Relaxed structures from a DFT study of B at the Σ3 (110) twist grain boundary in bcc Mo

They can include metastable forms and reference structures, such as a clean host or a free molecule. Learned potentials proposed many of the starting structures, and made any amorphous part.

A periodic cell (BMo156), relaxed in r2SCAN with the first 24 atoms held:
157
Lattice="7.7178 5.4573 0 -7.7178 5.4573 0 -1.2939 -1.0299 29.1011" pbc="T T T"
Mo -3.859 4.106 0.008
Mo 3.859 4.106 0.008
Mo -3.859 6.834 0.008
Mo 3.859 6.834 0.008
Mo -1.278 2.285 0.075
Mo 1.276 3.164 0.08
Mo -1.278 5.014 0.075
Mo 6.44 5.014 0.075
Mo -6.442 5.892 0.08
Mo 1.276 5.893 0.08
Mo -1.278 7.742 0.075
Mo 1.276 8.621 0.08
Mo -3.873 1.317 26.81
Mo 1.288 2.204 26.816
Mo -3.873 4.046 26.81
Mo 3.845 4.046 26.81
Mo -6.43 4.932 26.816
Mo 1.288 4.933 26.816
Mo -3.873 6.774 26.81
Mo 1.288 7.661 26.816
Mo -1.293 0.379 26.88
Mo -1.293 3.108 26.88
Mo -1.293 5.836 26.88
Mo -1.293 8.565 26.88
Mo 0.006 1.358 2.281
Mo 2.581 2.273 2.267
Mo -2.568 3.177 2.267
Mo 0.006 4.087 2.279
Mo -5.137 5.002 2.267
Mo 2.58 5.001 2.267
Mo -2.568 5.906 2.267
Mo 5.15 5.905 2.267
Mo 0.006 6.815 2.28
Mo 2.581 7.731 2.266
Mo -2.568 8.635 2.267
Mo 0.006 9.544 2.28
Mo -1.277 2.269 4.49
Mo 1.298 3.174 4.489
Mo -3.847 4.086 4.483
Mo 3.87 4.086 4.483
Mo -1.278 4.998 4.49
Mo 6.441 4.998 4.491
Mo -6.419 5.901 4.488
Mo 1.299 5.902 4.489
Mo -3.848 6.815 4.484
Mo 3.87 6.815 4.485
Mo -1.277 7.727 4.49
Mo 1.298 8.63 4.489
Mo 0.017 1.354 6.715
Mo 2.593 2.261 6.713
Mo -2.56 3.172 6.713
Mo 0.016 4.081 6.714
Mo -5.126 4.99 6.715
Mo 2.591 4.991 6.716
Mo -2.558 5.902 6.713
Mo 5.158 5.903 6.712
Mo 0.017 6.811 6.714
Mo 2.592 7.721 6.713
Mo -2.56 8.632 6.713
Mo 0.017 9.541 6.713
Mo -1.27 2.258 8.935
Mo 1.311 3.167 8.94
Mo -3.837 4.081 8.944
Mo 3.878 4.078 8.942
Mo -1.268 4.989 8.933
Mo 6.45 4.995 8.937
Mo -6.406 5.9 8.936
Mo 1.312 5.896 8.933
Mo -3.84 6.808 8.944
Mo 3.875 6.805 8.943
Mo -1.264 7.723 8.935
Mo 1.309 8.628 8.939
Mo 0.043 4.055 11.121
Mo 0.03 6.802 11.139
Mo 0.036 9.553 11.133
Mo 0.024 1.348 11.152
Mo 2.604 2.254 11.171
Mo -2.559 3.156 11.161
Mo -5.115 4.993 11.169
Mo 2.598 4.988 11.172
Mo -2.542 5.894 11.15
Mo 5.161 5.894 11.164
Mo 2.597 7.719 11.162
Mo -2.561 8.636 11.156
Mo -1.209 4.937 13.273
Mo -1.191 7.876 13.279
Mo -1.265 2.251 13.369
Mo 1.305 3.137 13.369
Mo -3.854 4.03 13.437
Mo 3.88 4.068 13.444
Mo 6.454 5.056 13.37
Mo -6.424 5.879 13.376
Mo 1.305 5.882 13.367
Mo -3.82 6.758 13.442
Mo 3.865 6.801 13.439
Mo 1.313 8.635 13.371
B -1.931 6.391 14.563
Mo -0.004 1.317 15.686
Mo -2.587 2.201 15.75
Mo -0.002 4.003 15.686
Mo -0.037 6.734 15.679
Mo -0.019 9.499 15.687
Mo -5.161 3.095 15.755
Mo 2.543 3.135 15.758
Mo -2.636 4.894 15.83
Mo 5.125 5.005 15.752
Mo -5.16 5.842 15.763
Mo 2.569 5.837 15.754
Mo -2.674 7.843 15.864
Mo -1.3 0.394 17.963
Mo 1.262 2.218 17.964
Mo -1.298 3.115 17.961
Mo -3.896 4.011 17.997
Mo 3.823 4.053 17.996
Mo -6.453 4.946 17.952
Mo 1.256 4.951 17.956
Mo -1.316 5.852 17.972
Mo -3.884 6.755 17.986
Mo 3.839 6.761 17.97
Mo 1.256 7.669 17.954
Mo -1.292 8.594 17.976
Mo -0.017 1.301 20.176
Mo -2.586 2.212 20.185
Mo -5.168 3.12 20.179
Mo 2.55 3.123 20.181
Mo -0.022 4.035 20.174
Mo -2.588 4.941 20.185
Mo 5.128 4.948 20.184
Mo -5.169 5.849 20.187
Mo 2.548 5.854 20.184
Mo -0.018 6.76 20.176
Mo -2.591 7.677 20.186
Mo -0.018 9.49 20.179
Mo -1.3 0.393 22.415
Mo -3.873 1.306 22.406
Mo 1.267 2.211 22.408
Mo -1.3 3.12 22.413
Mo -3.873 4.032 22.407
Mo 3.845 4.036 22.408
Mo -6.448 4.939 22.404
Mo 1.268 4.937 22.406
Mo -1.301 5.849 22.413
Mo -3.873 6.763 22.406
Mo 1.267 7.665 22.407
Mo -1.299 8.581 22.413
Mo -0.012 1.304 24.622
Mo -2.581 2.208 24.625
Mo -5.157 3.123 24.613
Mo 2.56 3.123 24.613
Mo -7.731 4.032 24.626
Mo -0.013 4.034 24.625
Mo -2.581 4.937 24.623
Mo 5.137 4.937 24.623
Mo -5.158 5.852 24.613
Mo 2.561 5.851 24.613
Mo -0.013 6.761 24.625
Mo -2.581 7.665 24.624

A periodic cell (BMo156), relaxed in r2SCAN with the first 24 atoms held:
157
Lattice="7.7178 5.4573 0 -7.7178 5.4573 0 -1.2939 -1.0299 29.1011" pbc="T T T"
Mo -3.859 4.106 0.008
Mo 3.859 4.106 0.008
Mo -3.859 6.834 0.008
Mo 3.859 6.834 0.008
Mo -1.278 2.285 0.075
Mo 1.276 3.164 0.08
Mo -1.278 5.014 0.075
Mo 6.44 5.014 0.075
Mo -6.442 5.892 0.08
Mo 1.276 5.893 0.08
Mo -1.278 7.742 0.075
Mo 1.276 8.621 0.08
Mo -3.873 1.317 26.81
Mo 1.288 2.204 26.816
Mo -3.873 4.046 26.81
Mo 3.845 4.046 26.81
Mo -6.43 4.932 26.816
Mo 1.288 4.933 26.816
Mo -3.873 6.774 26.81
Mo 1.288 7.661 26.816
Mo -1.293 0.379 26.88
Mo -1.293 3.108 26.88
Mo -1.293 5.836 26.88
Mo -1.293 8.565 26.88
Mo -0.005 1.362 2.281
Mo 2.569 2.276 2.266
Mo -2.579 3.18 2.267
Mo -0.005 4.09 2.279
Mo -5.148 5.005 2.267
Mo 2.57 5.005 2.267
Mo -2.579 5.909 2.266
Mo 5.139 5.909 2.266
Mo -0.005 6.819 2.28
Mo 2.57 7.733 2.266
Mo -2.579 8.638 2.266
Mo -0.005 9.548 2.279
Mo -1.297 2.275 4.489
Mo 1.279 3.179 4.49
Mo -3.869 4.091 4.483
Mo 3.848 4.091 4.483
Mo -1.297 5.003 4.49
Mo 6.42 5.003 4.49
Mo -6.44 5.907 4.489
Mo 1.278 5.907 4.489
Mo -3.868 6.82 4.484
Mo 3.85 6.82 4.485
Mo -1.298 7.732 4.489
Mo 1.278 8.635 4.49
Mo -0.016 1.362 6.714
Mo 2.559 2.271 6.714
Mo -2.59 3.182 6.715
Mo -0.016 4.092 6.714
Mo -5.157 4.999 6.714
Mo 2.561 5.001 6.715
Mo -2.592 5.912 6.712
Mo 5.126 5.909 6.711
Mo -0.016 6.819 6.714
Mo 2.561 7.728 6.713
Mo -2.591 8.641 6.713
Mo -0.016 9.546 6.712
Mo -1.312 2.276 8.933
Mo 1.268 3.182 8.933
Mo -3.877 4.091 8.941
Mo 3.836 4.088 8.945
Mo -1.31 5.003 8.941
Mo 6.407 5 8.938
Mo -6.454 5.904 8.933
Mo 1.269 5.911 8.935
Mo -3.877 6.82 8.943
Mo 3.842 6.822 8.943
Mo -1.313 7.727 8.936
Mo 1.267 8.632 8.936
Mo -0.032 1.368 11.135
Mo -0.04 4.113 11.126
Mo -0.039 9.528 11.128
Mo 2.541 2.271 11.152
Mo -2.597 3.179 11.173
Mo -5.155 4.986 11.151
Mo 2.557 5.009 11.164
Mo -2.604 5.913 11.171
Mo 5.12 5.905 11.162
Mo -0.024 6.821 11.153
Mo 2.556 7.729 11.164
Mo -2.605 8.631 11.17
Mo 1.219 3.222 13.29
Mo -6.536 5.738 13.258
Mo -1.302 2.289 13.362
Mo -3.88 4.082 13.441
Mo 3.854 4.117 13.438
Mo -1.302 5.032 13.369
Mo 6.401 4.992 13.368
Mo 1.267 5.916 13.374
Mo -3.899 6.848 13.445
Mo 3.854 6.806 13.441
Mo -1.291 7.747 13.372
Mo 1.265 8.569 13.375
B 1.921 1.729 14.565
Mo 0.03 1.358 15.682
Mo -2.574 2.231 15.748
Mo -0.003 4.089 15.687
Mo -0.003 6.773 15.688
Mo 0.013 9.508 15.683
Mo -5.132 3.065 15.758
Mo -2.554 4.933 15.752
Mo 5.156 4.975 15.754
Mo -5.06 5.697 15.846
Mo 2.581 5.869 15.756
Mo -2.562 7.684 15.757
Mo 2.64 3.185 15.851
Mo -1.261 0.406 17.954
Mo 1.31 2.224 17.974
Mo -1.264 3.124 17.956
Mo -3.83 4.022 17.99
Mo 3.895 4.063 18.002
Mo -6.429 4.94 17.971
Mo 1.29 4.961 17.964
Mo -1.27 5.856 17.964
Mo -3.838 6.773 17.983
Mo 3.875 6.77 17.971
Mo 1.293 7.682 17.962
Mo -1.27 8.586 17.954
Mo 0.008 1.311 20.175
Mo -2.555 2.218 20.183
Mo -5.134 3.124 20.183
Mo 2.582 3.13 20.186
Mo 0.011 4.037 20.174
Mo -2.557 4.949 20.181
Mo 5.163 4.952 20.18
Mo -5.132 5.852 20.183
Mo 2.579 5.86 20.185
Mo 0.006 6.771 20.176
Mo -2.556 7.68 20.186
Mo 0.008 9.497 20.178
Mo -1.279 0.399 22.414
Mo -3.851 1.31 22.406
Mo 1.289 2.214 22.406
Mo -1.281 3.126 22.413
Mo -3.852 4.037 22.408
Mo 3.866 4.04 22.407
Mo -6.43 4.94 22.405
Mo 1.288 4.943 22.406
Mo -1.28 5.853 22.414
Mo -3.852 6.767 22.406
Mo 1.287 7.67 22.408
Mo -1.282 8.582 22.411
Mo -0.002 1.307 24.624
Mo -2.571 2.21 24.625
Mo -5.147 3.125 24.611
Mo 2.57 3.126 24.613
Mo -7.72 4.036 24.625
Mo -0.002 4.035 24.624
Mo -2.571 4.938 24.624
Mo 5.147 4.938 24.624
Mo -5.147 5.854 24.613
Mo 2.571 5.854 24.614
Mo -0.003 6.764 24.623
Mo -2.571 7.667 24.625

A periodic cell (BMo156), relaxed in r2SCAN with the first 24 atoms held:
157
Lattice="7.7178 5.4573 0 -7.7178 5.4573 0 -1.2939 -1.0299 29.1011" pbc="T T T"
Mo -3.859 4.106 0.008
Mo 3.859 4.106 0.008
Mo -3.859 6.834 0.008
Mo 3.859 6.834 0.008
Mo -1.278 2.285 0.075
Mo 1.276 3.164 0.08
Mo -1.278 5.014 0.075
Mo 6.44 5.014 0.075
Mo -6.442 5.892 0.08
Mo 1.276 5.893 0.08
Mo -1.278 7.742 0.075
Mo 1.276 8.621 0.08
Mo -3.873 1.317 26.81
Mo 1.288 2.204 26.816
Mo -3.873 4.046 26.81
Mo 3.845 4.046 26.81
Mo -6.43 4.932 26.816
Mo 1.288 4.933 26.816
Mo -3.873 6.774 26.81
Mo 1.288 7.661 26.816
Mo -1.293 0.379 26.88
Mo -1.293 3.108 26.88
Mo -1.293 5.836 26.88
Mo -1.293 8.565 26.88
Mo -0.013 1.385 2.28
Mo 2.562 2.299 2.266
Mo -2.587 3.204 2.265
Mo -0.013 4.114 2.28
Mo -5.156 5.028 2.266
Mo 2.562 5.028 2.266
Mo -2.587 5.933 2.265
Mo 5.131 5.932 2.266
Mo -0.013 6.842 2.279
Mo 2.562 7.757 2.266
Mo -2.587 8.661 2.265
Mo -0.013 9.57 2.279
Mo -1.313 2.319 4.489
Mo 1.263 3.223 4.488
Mo -3.883 4.134 4.483
Mo 3.834 4.135 4.482
Mo -1.313 5.047 4.488
Mo 6.405 5.047 4.488
Mo -6.455 5.95 4.488
Mo 1.263 5.952 4.489
Mo -3.883 6.863 4.482
Mo 3.835 6.863 4.483
Mo -1.313 7.776 4.488
Mo 1.263 8.68 4.489
Mo -0.041 1.428 6.71
Mo 2.536 2.337 6.71
Mo -2.615 3.246 6.711
Mo -0.043 4.158 6.711
Mo -5.182 5.064 6.714
Mo 2.536 5.069 6.712
Mo -2.614 5.976 6.709
Mo 5.105 5.977 6.709
Mo -0.039 6.886 6.713
Mo 2.537 7.793 6.715
Mo -2.613 8.707 6.709
Mo -0.039 9.612 6.711
Mo -1.342 2.36 8.939
Mo 1.23 3.269 8.927
Mo -3.913 4.171 8.942
Mo 3.812 4.185 8.931
Mo -1.336 5.088 8.937
Mo 6.385 5.091 8.936
Mo -6.487 5.987 8.929
Mo 1.236 5.998 8.939
Mo -3.911 6.907 8.927
Mo 3.808 6.905 8.945
Mo -1.333 7.819 8.937
Mo 1.236 8.719 8.94
Mo 2.472 2.405 11.092
Mo -0.065 4.201 11.149
Mo -2.639 6.011 11.12
Mo -2.62 8.759 11.139
Mo -0.069 1.467 11.151
Mo -2.637 3.279 11.173
Mo -5.213 5.094 11.154
Mo 2.514 5.114 11.161
Mo 5.09 6.013 11.167
Mo -0.061 6.928 11.164
Mo 2.516 7.831 11.178
Mo -0.056 9.646 11.165
Mo -4.043 7.039 13.177
Mo -1.326 5.133 13.346
Mo -1.323 2.404 13.379
Mo 1.206 3.3 13.359
Mo -3.907 4.148 13.442
Mo 3.805 4.213 13.411
Mo 6.398 5.13 13.374
Mo -6.496 6.005 13.374
Mo 1.225 6.012 13.391
Mo 3.81 6.886 13.421
Mo -1.347 7.862 13.388
Mo 1.23 8.724 13.396
B -3.046 5.935 14.525
Mo 0.006 1.255 15.69
Mo -2.58 2.061 15.741
Mo 2.565 3.025 15.729
Mo 0.038 3.962 15.702
Mo 5.124 4.867 15.734
Mo -5.072 5.749 15.699
Mo -0.013 6.714 15.713
Mo 0 9.454 15.695
Mo -5.14 3.01 15.761
Mo 2.556 5.75 15.755
Mo -2.595 7.635 15.794
Mo -2.457 4.646 15.979
Mo 1.304 2.13 17.942
Mo -1.278 0.315 17.957
Mo -1.244 3.007 18.01
Mo -3.88 3.925 18.015
Mo 3.856 3.957 17.964
Mo -6.424 4.879 17.951
Mo 1.293 4.87 17.963
Mo -1.267 5.796 18.004
Mo -3.842 6.673 17.974
Mo 3.861 6.676 17.97
Mo 1.278 7.603 17.954
Mo -1.279 8.527 17.977
Mo 0.01 1.236 20.184
Mo -2.565 2.149 20.191
Mo -5.149 3.06 20.186
Mo 2.579 3.059 20.174
Mo 0.009 3.971 20.18
Mo -2.564 4.881 20.198
Mo 5.148 4.887 20.183
Mo -5.144 5.792 20.181
Mo 2.572 5.792 20.179
Mo 0.005 6.708 20.185
Mo -2.57 7.62 20.189
Mo 0.004 9.433 20.175
Mo -1.285 0.353 22.412
Mo -3.859 1.265 22.41
Mo 1.284 2.171 22.409
Mo -1.284 3.08 22.416
Mo -3.859 3.993 22.41
Mo 3.859 3.996 22.407
Mo -6.433 4.899 22.408
Mo 1.285 4.896 22.41
Mo -1.286 5.811 22.415
Mo -3.858 6.725 22.408
Mo 1.282 7.626 22.407
Mo -1.286 8.543 22.413
Mo -0.005 1.284 24.625
Mo -2.573 2.186 24.625
Mo -5.15 3.103 24.614
Mo 2.568 3.102 24.615
Mo -7.723 4.013 24.625
Mo -0.006 4.013 24.625
Mo -2.574 4.915 24.625
Mo 5.144 4.915 24.626
Mo -5.15 5.832 24.614
Mo 2.567 5.83 24.611
Mo -0.006 6.742 24.625
Mo -2.574 7.645 24.625

A periodic cell (BMo156), relaxed in r2SCAN with the first 24 atoms held:
157
Lattice="7.7178 5.4573 0 -7.7178 5.4573 0 -1.2939 -1.0299 29.1011" pbc="T T T"
Mo -3.859 4.106 0.008
Mo 3.859 4.106 0.008
Mo -3.859 6.834 0.008
Mo 3.859 6.834 0.008
Mo -1.278 2.285 0.075
Mo 1.276 3.164 0.08
Mo -1.278 5.014 0.075
Mo 6.44 5.014 0.075
Mo -6.442 5.892 0.08
Mo 1.276 5.893 0.08
Mo -1.278 7.742 0.075
Mo 1.276 8.621 0.08
Mo -3.873 1.317 26.81
Mo 1.288 2.204 26.816
Mo -3.873 4.046 26.81
Mo 3.845 4.046 26.81
Mo -6.43 4.932 26.816
Mo 1.288 4.933 26.816
Mo -3.873 6.774 26.81
Mo 1.288 7.661 26.816
Mo -1.293 0.379 26.88
Mo -1.293 3.108 26.88
Mo -1.293 5.836 26.88
Mo -1.293 8.565 26.88
Mo 0.004 1.378 2.279
Mo 2.579 2.294 2.265
Mo -2.57 3.198 2.267
Mo 0.005 4.107 2.278
Mo -5.139 5.022 2.266
Mo 2.579 5.023 2.266
Mo -2.569 5.927 2.265
Mo 5.148 5.926 2.266
Mo 0.004 6.836 2.28
Mo 2.579 7.752 2.265
Mo -2.57 8.656 2.266
Mo 0.004 9.565 2.279
Mo -1.279 2.308 4.488
Mo 1.296 3.214 4.487
Mo -3.851 4.125 4.482
Mo 3.868 4.125 4.482
Mo -1.28 5.037 4.491
Mo 6.439 5.037 4.488
Mo -6.421 5.942 4.487
Mo 1.296 5.941 4.486
Mo -3.851 6.854 4.482
Mo 3.867 6.853 4.482
Mo -1.278 7.767 4.488
Mo 1.295 8.669 4.488
Mo 0.01 1.414 6.709
Mo 2.589 2.324 6.711
Mo -2.564 3.233 6.712
Mo 0.012 4.143 6.71
Mo -5.131 5.049 6.711
Mo 2.589 5.051 6.713
Mo -2.562 5.963 6.708
Mo 5.156 5.96 6.711
Mo 0.01 6.868 6.713
Mo 2.587 7.775 6.713
Mo -2.562 8.688 6.71
Mo 0.012 9.597 6.711
Mo -1.278 2.341 8.933
Mo 1.304 3.253 8.928
Mo -3.84 4.151 8.932
Mo 3.883 4.166 8.935
Mo -1.275 5.067 8.94
Mo 6.444 5.067 8.938
Mo -6.413 5.978 8.92
Mo 1.301 5.972 8.936
Mo -3.838 6.888 8.939
Mo 3.876 6.884 8.943
Mo -1.268 7.801 8.944
Mo 1.299 8.697 8.93
Mo -0.008 1.474 11.108
Mo 2.627 2.394 11.115
Mo -5.114 5.061 11.119
Mo 2.593 7.787 11.146
Mo 0.028 9.641 11.146
Mo -2.568 3.255 11.173
Mo 0.013 4.18 11.151
Mo 2.593 5.086 11.167
Mo -2.554 5.987 11.162
Mo 5.166 5.978 11.176
Mo 0.007 6.898 11.155
Mo -2.542 8.728 11.182
Mo -6.306 6.198 13.142
Mo 1.273 8.665 13.321
Mo -1.264 2.389 13.364
Mo 1.293 3.331 13.38
Mo -3.862 4.144 13.417
Mo 3.879 4.147 13.436
Mo -1.287 5.108 13.369
Mo 6.529 5.108 13.429
Mo 1.277 5.979 13.385
Mo -3.809 6.898 13.425
Mo 3.873 6.861 13.434
Mo -1.279 7.833 13.394
B -6.85 4.904 14.612
Mo -0.029 1.255 15.681
Mo -2.619 2.145 15.726
Mo -5.206 3.027 15.736
Mo 2.544 3.021 15.749
Mo -0.038 3.981 15.7
Mo -2.623 4.857 15.734
Mo 5.089 4.866 15.75
Mo -0.043 6.656 15.711
Mo -5.166 5.755 15.788
Mo 2.546 5.75 15.752
Mo -2.643 7.571 15.764
Mo -0.181 9.289 15.947
Mo -1.33 3.04 17.945
Mo -1.341 0.323 17.97
Mo 1.232 2.14 17.953
Mo -3.906 3.946 17.958
Mo 3.802 3.952 17.972
Mo -6.486 4.865 18.007
Mo 1.24 4.861 17.957
Mo -1.331 5.76 17.963
Mo -3.911 6.676 17.976
Mo 3.813 6.687 17.956
Mo 1.25 7.575 17.985
Mo -1.376 8.468 18.033
Mo -0.044 1.247 20.176
Mo -2.612 2.155 20.178
Mo -5.182 3.054 20.183
Mo 2.527 3.057 20.181
Mo -0.043 3.968 20.173
Mo -2.609 4.876 20.179
Mo 5.102 4.889 20.189
Mo -5.185 5.785 20.182
Mo 2.535 5.783 20.182
Mo -0.037 6.689 20.187
Mo -2.618 7.604 20.194
Mo -0.043 9.424 20.192
Mo -1.316 0.352 22.412
Mo -3.887 1.264 22.407
Mo 1.253 2.168 22.407
Mo -1.315 3.079 22.412
Mo -3.886 3.991 22.406
Mo 3.829 3.992 22.409
Mo -6.464 4.895 22.41
Mo 1.255 4.894 22.409
Mo -1.316 5.805 22.414
Mo -3.89 6.718 22.409
Mo 1.255 7.622 22.409
Mo -1.316 8.536 22.417
Mo -0.02 1.283 24.625
Mo -2.588 2.185 24.623
Mo -5.165 3.1 24.613
Mo 2.552 3.101 24.614
Mo -7.739 4.011 24.627
Mo -0.02 4.011 24.625
Mo -2.588 4.913 24.624
Mo 5.129 4.916 24.624
Mo -5.166 5.828 24.614
Mo 2.553 5.829 24.613
Mo -0.02 6.739 24.626
Mo -2.589 7.642 24.625

A periodic cell (BMo156), relaxed in r2SCAN with the first 24 atoms held:
157
Lattice="7.7178 5.4573 0 -7.7178 5.4573 0 -1.2939 -1.0299 29.1011" pbc="T T T"
Mo -3.859 4.106 0.008
Mo 3.859 4.106 0.008
Mo -3.859 6.834 0.008
Mo 3.859 6.834 0.008
Mo -1.278 2.285 0.075
Mo 1.276 3.164 0.08
Mo -1.278 5.014 0.075
Mo 6.44 5.014 0.075
Mo -6.442 5.892 0.08
Mo 1.276 5.893 0.08
Mo -1.278 7.742 0.075
Mo 1.276 8.621 0.08
Mo -3.873 1.317 26.81
Mo 1.288 2.204 26.816
Mo -3.873 4.046 26.81
Mo 3.845 4.046 26.81
Mo -6.43 4.932 26.816
Mo 1.288 4.933 26.816
Mo -3.873 6.774 26.81
Mo 1.288 7.661 26.816
Mo -1.293 0.379 26.88
Mo -1.293 3.108 26.88
Mo -1.293 5.836 26.88
Mo -1.293 8.565 26.88
Mo 0.001 1.36 2.282
Mo 2.575 2.274 2.269
Mo -2.573 3.178 2.268
Mo 0.001 4.088 2.282
Mo -5.142 5.002 2.269
Mo 2.575 5.003 2.268
Mo -2.572 5.907 2.269
Mo 5.145 5.907 2.268
Mo 0 6.817 2.282
Mo 2.575 7.731 2.269
Mo -2.574 8.635 2.269
Mo 0 9.545 2.282
Mo -1.286 2.271 4.494
Mo 1.289 3.175 4.493
Mo -3.857 4.088 4.487
Mo 3.861 4.088 4.488
Mo -1.287 5 4.494
Mo 6.431 5 4.494
Mo -6.429 5.903 4.493
Mo 1.289 5.904 4.493
Mo -3.858 6.816 4.488
Mo 3.86 6.817 4.488
Mo -1.286 7.729 4.494
Mo 1.289 8.632 4.493
Mo 0.002 1.357 6.719
Mo 2.577 2.266 6.718
Mo -2.573 3.177 6.718
Mo 0.001 4.085 6.719
Mo -5.141 4.994 6.718
Mo 2.576 4.994 6.719
Mo -2.574 5.905 6.718
Mo 5.144 5.905 6.719
Mo 0.001 6.814 6.719
Mo 2.577 7.723 6.72
Mo -2.574 8.635 6.717
Mo 0.002 9.543 6.719
Mo -1.286 2.265 8.943
Mo 1.291 3.174 8.945
Mo -3.857 4.084 8.949
Mo 3.861 4.083 8.949
Mo -1.287 4.993 8.947
Mo 6.433 4.995 8.943
Mo -6.426 5.901 8.943
Mo 1.29 5.901 8.943
Mo -3.857 6.812 8.947
Mo 3.86 6.812 8.949
Mo -1.288 7.723 8.944
Mo 1.289 8.629 8.943
Mo 0.014 1.348 11.147
Mo 2.577 2.267 11.174
Mo -2.579 3.162 11.165
Mo 0.002 4.083 11.152
Mo -5.138 4.993 11.169
Mo 2.581 5 11.165
Mo -2.573 5.896 11.174
Mo 5.143 5.893 11.171
Mo -0.009 6.817 11.15
Mo 2.578 7.728 11.171
Mo -2.575 8.628 11.17
Mo 0.002 9.541 11.154
Mo -1.219 2.242 13.301
Mo 1.224 5.916 13.308
Mo 1.302 3.186 13.393
Mo -3.847 4.075 13.43
Mo 3.854 4.068 13.428
Mo -1.3 4.973 13.392
Mo 6.443 4.998 13.367
Mo -6.42 5.88 13.361
Mo -3.856 6.802 13.429
Mo -1.29 7.741 13.357
Mo 1.285 8.624 13.373
Mo 3.86 6.799 13.483
Mo -2.246 2.544 15.65
Mo 2.242 5.525 15.646
Mo 0.074 1.259 15.684
Mo -5.124 3.103 15.745
Mo -0.006 4.051 15.655
Mo 5.119 4.966 15.736
Mo -0.08 6.838 15.681
B 3.856 6.765 15.696
Mo -0.004 9.503 15.671
Mo 2.607 2.974 15.774
Mo -2.616 5.094 15.778
Mo -5.145 5.813 15.756
Mo -2.581 7.71 15.752
Mo -1.284 0.416 17.927
Mo 3.856 6.764 17.915
Mo 1.276 7.657 17.928
Mo 1.278 2.204 17.968
Mo -1.276 3.146 18.008
Mo -3.848 4.04 17.958
Mo 3.842 4.031 17.956
Mo -6.429 4.924 17.957
Mo 1.267 4.927 18.005
Mo -1.285 5.87 17.969
Mo -3.863 6.765 17.999
Mo -1.297 8.607 17.957
Mo -0.005 1.298 20.177
Mo -2.572 2.217 20.182
Mo -5.147 3.114 20.169
Mo 2.569 3.12 20.192
Mo -0.005 4.036 20.195
Mo -2.576 4.952 20.193
Mo 5.139 4.957 20.167
Mo -5.149 5.843 20.179
Mo 2.567 5.853 20.182
Mo -0.006 6.773 20.177
Mo -2.576 7.684 20.178
Mo -0.006 9.493 20.156
Mo -1.291 0.391 22.405
Mo -3.863 1.307 22.399
Mo 1.279 2.206 22.404
Mo -1.291 3.122 22.41
Mo -3.862 4.034 22.402
Mo 3.856 4.038 22.401
Mo -6.438 4.935 22.404
Mo 1.278 4.941 22.404
Mo -1.291 5.856 22.41
Mo -3.863 6.765 22.411
Mo 1.279 7.672 22.398
Mo -1.292 8.585 22.41
Mo -0.008 1.304 24.625
Mo -2.577 2.207 24.622
Mo -5.152 3.123 24.613
Mo 2.567 3.124 24.614
Mo -7.726 4.034 24.62
Mo -0.008 4.033 24.622
Mo -2.577 4.937 24.625
Mo 5.142 4.938 24.623
Mo -5.152 5.851 24.61
Mo 2.566 5.853 24.611
Mo -0.007 6.764 24.625
Mo -2.576 7.667 24.621
